Relaxed structures from a DFT study of CH2C(CH2)CH2O adsorbed on Ru(0001)

They can include metastable forms and reference structures, such as a clean host or a free molecule. Learned potentials proposed many of the starting structures, and made any amorphous part.

A slab (C4H6ORu64), relaxed in rev-vdW-DF2 with the first 32 atoms held:
75
Lattice="10.8425 0 0 -5.4212 9.3898 0 0 0 22.5" pbc="T T F"
Ru 0 1.565 6
Ru 2.711 1.565 6
Ru 5.421 1.565 6
Ru 8.132 1.565 6
Ru -1.355 3.912 6
Ru 1.355 3.912 6
Ru 4.066 3.912 6
Ru 6.777 3.912 6
Ru -2.711 6.26 6
Ru 0 6.26 6
Ru 2.711 6.26 6
Ru 5.421 6.26 6
Ru -4.066 8.607 6
Ru -1.355 8.607 6
Ru 1.355 8.607 6
Ru 4.066 8.607 6
Ru 1.355 0.783 8.138
Ru 4.066 0.783 8.138
Ru 6.777 0.783 8.138
Ru 9.487 0.783 8.138
Ru 0 3.13 8.138
Ru 2.711 3.13 8.138
Ru 5.421 3.13 8.138
Ru 8.132 3.13 8.138
Ru -1.355 5.477 8.138
Ru 1.355 5.477 8.138
Ru 4.066 5.477 8.138
Ru 6.777 5.477 8.138
Ru -2.711 7.825 8.138
Ru 0 7.825 8.138
Ru 2.711 7.825 8.138
Ru 5.421 7.825 8.138
Ru -2.692 6.243 10.239
Ru -4.065 8.621 10.239
Ru -1.354 8.602 10.249
Ru 0.011 1.568 10.275
Ru 2.723 1.568 10.281
Ru 5.423 1.57 10.268
Ru 8.146 1.565 10.284
Ru -1.34 3.91 10.276
Ru 1.371 3.912 10.268
Ru 4.077 3.909 10.267
Ru 6.783 3.908 10.274
Ru 0.013 6.257 10.285
Ru 2.72 6.259 10.266
Ru 5.431 6.258 10.273
Ru 1.366 8.597 10.267
Ru 4.073 8.603 10.275
Ru 6.816 0.805 12.311
Ru 9.488 0.795 12.328
Ru 0.011 3.132 12.324
Ru 2.721 3.149 12.331
Ru 8.146 3.116 12.329
Ru 5.426 3.152 12.327
Ru 6.779 5.44 12.345
Ru 1.381 5.475 12.329
Ru 4.062 5.474 12.328
Ru 2.733 7.812 12.325
Ru 5.397 7.839 12.345
Ru 1.351 0.811 12.357
Ru 4.117 0.765 12.354
Ru -1.333 5.452 12.358
Ru -2.742 7.8 12.372
Ru 0.013 7.874 12.354
O -0.52 9.088 14.032
C -2.634 6.433 14.184
C -3.883 8.576 14.181
C -2.632 7.87 14.449
H 7.269 5.887 14.458
H 6.02 8.03 14.456
H 1.491 0.236 14.552
H -1.744 5.874 14.555
C -1.42 8.578 15.03
H 3.673 0.042 15.649
H -0.849 7.88 15.666

A slab (C4H6ORu64), relaxed in rev-vdW-DF2 with the first 32 atoms held:
75
Lattice="10.8425 0 0 -5.4212 9.3898 0 0 0 22.5" pbc="T T F"
Ru 0 1.565 6
Ru 2.711 1.565 6
Ru 5.421 1.565 6
Ru 8.132 1.565 6
Ru -1.355 3.912 6
Ru 1.355 3.912 6
Ru 4.066 3.912 6
Ru 6.777 3.912 6
Ru -2.711 6.26 6
Ru 0 6.26 6
Ru 2.711 6.26 6
Ru 5.421 6.26 6
Ru -4.066 8.607 6
Ru -1.355 8.607 6
Ru 1.355 8.607 6
Ru 4.066 8.607 6
Ru 1.355 0.783 8.138
Ru 4.066 0.783 8.138
Ru 6.777 0.783 8.138
Ru 9.487 0.783 8.138
Ru 0 3.13 8.138
Ru 2.711 3.13 8.138
Ru 5.421 3.13 8.138
Ru 8.132 3.13 8.138
Ru -1.355 5.477 8.138
Ru 1.355 5.477 8.138
Ru 4.066 5.477 8.138
Ru 6.777 5.477 8.138
Ru -2.711 7.825 8.138
Ru 0 7.825 8.138
Ru 2.711 7.825 8.138
Ru 5.421 7.825 8.138
Ru 1.356 3.912 10.25
Ru -2.732 6.272 10.236
Ru 0 1.557 10.275
Ru 2.712 1.561 10.269
Ru 5.431 1.559 10.265
Ru 8.136 1.559 10.28
Ru -1.352 3.89 10.263
Ru 4.069 3.913 10.269
Ru 6.785 3.911 10.273
Ru 0.02 6.268 10.263
Ru 2.718 6.263 10.275
Ru 5.424 6.253 10.274
Ru -4.058 8.608 10.274
Ru -1.35 8.6 10.273
Ru 1.363 8.607 10.28
Ru 4.071 8.604 10.283
Ru 1.359 0.764 12.328
Ru 4.075 0.809 12.328
Ru 6.772 0.785 12.334
Ru 9.497 0.768 12.335
Ru 2.743 3.111 12.314
Ru 5.402 3.108 12.328
Ru -1.362 5.481 12.302
Ru 4.083 5.483 12.328
Ru 2.728 7.823 12.335
Ru 5.404 7.835 12.33
Ru 8.105 3.116 12.363
Ru 0.042 3.16 12.362
Ru 1.35 5.426 12.363
Ru 6.735 5.445 12.361
Ru -2.704 7.876 12.361
Ru -0.002 7.855 12.364
O 0.726 4.274 14.057
C -2.639 4.77 14.149
C -1.389 6.937 14.151
H 7.258 5.336 14.401
C -1.398 5.498 14.406
H -2.352 7.473 14.402
H 8.151 3.753 14.595
H -0.534 7.489 14.595
C -0.195 4.806 15.024
H -0.53 3.965 15.656
H 0.363 5.52 15.654

A slab (C4H6ORu64), relaxed in rev-vdW-DF2 with the first 32 atoms held:
75
Lattice="10.8425 0 0 -5.4212 9.3898 0 0 0 22.5" pbc="T T F"
Ru 0 1.565 6
Ru 2.711 1.565 6
Ru 5.421 1.565 6
Ru 8.132 1.565 6
Ru -1.355 3.912 6
Ru 1.355 3.912 6
Ru 4.066 3.912 6
Ru 6.777 3.912 6
Ru -2.711 6.26 6
Ru 0 6.26 6
Ru 2.711 6.26 6
Ru 5.421 6.26 6
Ru -4.066 8.607 6
Ru -1.355 8.607 6
Ru 1.355 8.607 6
Ru 4.066 8.607 6
Ru 1.355 0.783 8.138
Ru 4.066 0.783 8.138
Ru 6.777 0.783 8.138
Ru 9.487 0.783 8.138
Ru 0 3.13 8.138
Ru 2.711 3.13 8.138
Ru 5.421 3.13 8.138
Ru 8.132 3.13 8.138
Ru -1.355 5.477 8.138
Ru 1.355 5.477 8.138
Ru 4.066 5.477 8.138
Ru 6.777 5.477 8.138
Ru -2.711 7.825 8.138
Ru 0 7.825 8.138
Ru 2.711 7.825 8.138
Ru 5.421 7.825 8.138
Ru -2.72 6.257 10.238
Ru 0.017 6.253 10.243
Ru 0.005 1.559 10.267
Ru 2.715 1.559 10.265
Ru 5.427 1.558 10.266
Ru 8.138 1.56 10.272
Ru -1.338 3.913 10.276
Ru 1.358 3.904 10.275
Ru 4.071 3.9 10.266
Ru 6.783 3.905 10.273
Ru 5.425 6.247 10.275
Ru 2.724 6.253 10.273
Ru -4.057 8.605 10.278
Ru -1.349 8.598 10.273
Ru 1.359 8.603 10.271
Ru 4.069 8.6 10.276
Ru 1.37 0.767 12.321
Ru 4.071 0.785 12.328
Ru 6.77 0.779 12.328
Ru 9.482 0.754 12.321
Ru 2.738 3.117 12.324
Ru 5.411 3.116 12.332
Ru 8.106 3.083 12.32
Ru 4.07 5.471 12.32
Ru 6.759 5.469 12.344
Ru -2.734 7.835 12.338
Ru 0.023 7.839 12.349
Ru 2.733 7.835 12.329
Ru 5.411 7.825 12.324
Ru -0.012 3.099 12.389
Ru -1.365 5.507 12.398
Ru 1.399 5.479 12.35
C -0.028 6.093 14.174
C -2.5 6.016 14.303
O -0.09 3.194 14.377
C -1.235 5.333 14.474
H 0.924 5.598 14.494
H -0.035 7.167 14.485
H -2.53 7.093 14.565
H 8.704 3.408 14.737
H 7.437 5.484 14.65
C -1.145 3.896 14.959
H -1.018 3.87 16.063

A slab (C4H6ORu64), relaxed in rev-vdW-DF2 with the first 32 atoms held:
75
Lattice="10.8425 0 0 -5.4212 9.3898 0 0 0 22.5" pbc="T T F"
Ru 0 1.565 6
Ru 2.711 1.565 6
Ru 5.421 1.565 6
Ru 8.132 1.565 6
Ru -1.355 3.912 6
Ru 1.355 3.912 6
Ru 4.066 3.912 6
Ru 6.777 3.912 6
Ru -2.711 6.26 6
Ru 0 6.26 6
Ru 2.711 6.26 6
Ru 5.421 6.26 6
Ru -4.066 8.607 6
Ru -1.355 8.607 6
Ru 1.355 8.607 6
Ru 4.066 8.607 6
Ru 1.355 0.783 8.138
Ru 4.066 0.783 8.138
Ru 6.777 0.783 8.138
Ru 9.487 0.783 8.138
Ru 0 3.13 8.138
Ru 2.711 3.13 8.138
Ru 5.421 3.13 8.138
Ru 8.132 3.13 8.138
Ru -1.355 5.477 8.138
Ru 1.355 5.477 8.138
Ru 4.066 5.477 8.138
Ru 6.777 5.477 8.138
Ru -2.711 7.825 8.138
Ru 0 7.825 8.138
Ru 2.711 7.825 8.138
Ru 5.421 7.825 8.138
Ru 0.008 6.251 10.237
Ru 0.006 1.561 10.273
Ru 2.72 1.564 10.277
Ru 5.43 1.563 10.269
Ru 8.138 1.563 10.27
Ru -1.35 3.913 10.272
Ru 1.352 3.91 10.263
Ru 4.07 3.908 10.263
Ru 6.784 3.909 10.266
Ru -2.704 6.245 10.268
Ru 2.708 6.265 10.269
Ru 5.429 6.26 10.276
Ru -4.061 8.605 10.288
Ru -1.353 8.613 10.263
Ru 1.372 8.605 10.274
Ru 4.072 8.609 10.253
Ru 1.35 0.8 12.333
Ru 4.071 0.809 12.325
Ru 6.771 0.806 12.327
Ru 9.495 0.793 12.327
Ru -0.018 3.096 12.329
Ru 2.708 3.096 12.32
Ru 5.425 3.133 12.332
Ru 8.131 3.131 12.334
Ru 4.119 5.478 12.314
Ru 6.764 5.46 12.333
Ru -2.744 7.834 12.324
Ru -0.047 7.811 12.317
Ru 5.419 7.824 12.328
Ru 1.423 5.446 12.438
Ru -1.337 5.517 12.36
Ru 2.69 7.825 12.387
O -0.943 6.833 13.988
C 2.019 4.996 14.537
C 2.217 7.501 14.477
C 1.395 6.276 14.552
H 3.107 4.952 14.694
H 3.227 7.375 14.899
H 1.728 8.391 14.895
H 1.483 4.138 14.951
C -0.043 6.393 15.026
H -0.41 5.425 15.402
H -0.103 7.14 15.839

A slab (C4H6ORu64), relaxed in rev-vdW-DF2 with the first 32 atoms held:
75
Lattice="10.8425 0 0 -5.4212 9.3898 0 0 0 22.5" pbc="T T F"
Ru 0 1.565 6
Ru 2.711 1.565 6
Ru 5.421 1.565 6
Ru 8.132 1.565 6
Ru -1.355 3.912 6
Ru 1.355 3.912 6
Ru 4.066 3.912 6
Ru 6.777 3.912 6
Ru -2.711 6.26 6
Ru 0 6.26 6
Ru 2.711 6.26 6
Ru 5.421 6.26 6
Ru -4.066 8.607 6
Ru -1.355 8.607 6
Ru 1.355 8.607 6
Ru 4.066 8.607 6
Ru 1.355 0.783 8.138
Ru 4.066 0.783 8.138
Ru 6.777 0.783 8.138
Ru 9.487 0.783 8.138
Ru 0 3.13 8.138
Ru 2.711 3.13 8.138
Ru 5.421 3.13 8.138
Ru 8.132 3.13 8.138
Ru -1.355 5.477 8.138
Ru 1.355 5.477 8.138
Ru 4.066 5.477 8.138
Ru 6.777 5.477 8.138
Ru -2.711 7.825 8.138
Ru 0 7.825 8.138
Ru 2.711 7.825 8.138
Ru 5.421 7.825 8.138
Ru 0.008 1.553 10.26
Ru 2.719 1.565 10.269
Ru 5.429 1.561 10.268
Ru 8.138 1.564 10.266
Ru -1.349 3.913 10.257
Ru 1.356 3.908 10.266
Ru 4.067 3.907 10.269
Ru 6.787 3.905 10.27
Ru 0.006 6.246 10.269
Ru 2.717 6.25 10.26
Ru -2.705 6.252 10.261
Ru 5.428 6.253 10.273
Ru -4.055 8.607 10.283
Ru -1.351 8.604 10.27
Ru 1.363 8.602 10.268
Ru 4.066 8.604 10.281
Ru 1.366 0.755 12.33
Ru 4.074 0.79 12.335
Ru 6.776 0.787 12.332
Ru 9.478 0.751 12.32
Ru 0.003 3.082 12.335
Ru 2.756 3.119 12.322
Ru 5.421 3.126 12.335
Ru 8.108 3.124 12.324
Ru 4.097 5.471 12.325
Ru 6.765 5.472 12.325
Ru -2.714 7.83 12.326
Ru 2.732 7.829 12.325
Ru 5.425 7.816 12.328
Ru -0.006 7.867 12.313
Ru -1.34 5.496 12.372
Ru 1.37 5.511 12.429
O 0.013 2.812 14.291
C -0.89 5.604 14.493
C 0.51 5.181 14.584
C 1.598 6.088 14.584
H -1.067 6.637 14.828
H 1.403 7.154 14.758
H 1.858 3.529 14.936
C 0.768 3.75 15.02
H -1.597 4.901 14.956
H 2.56 5.739 14.973
H 0.49 3.654 16.091
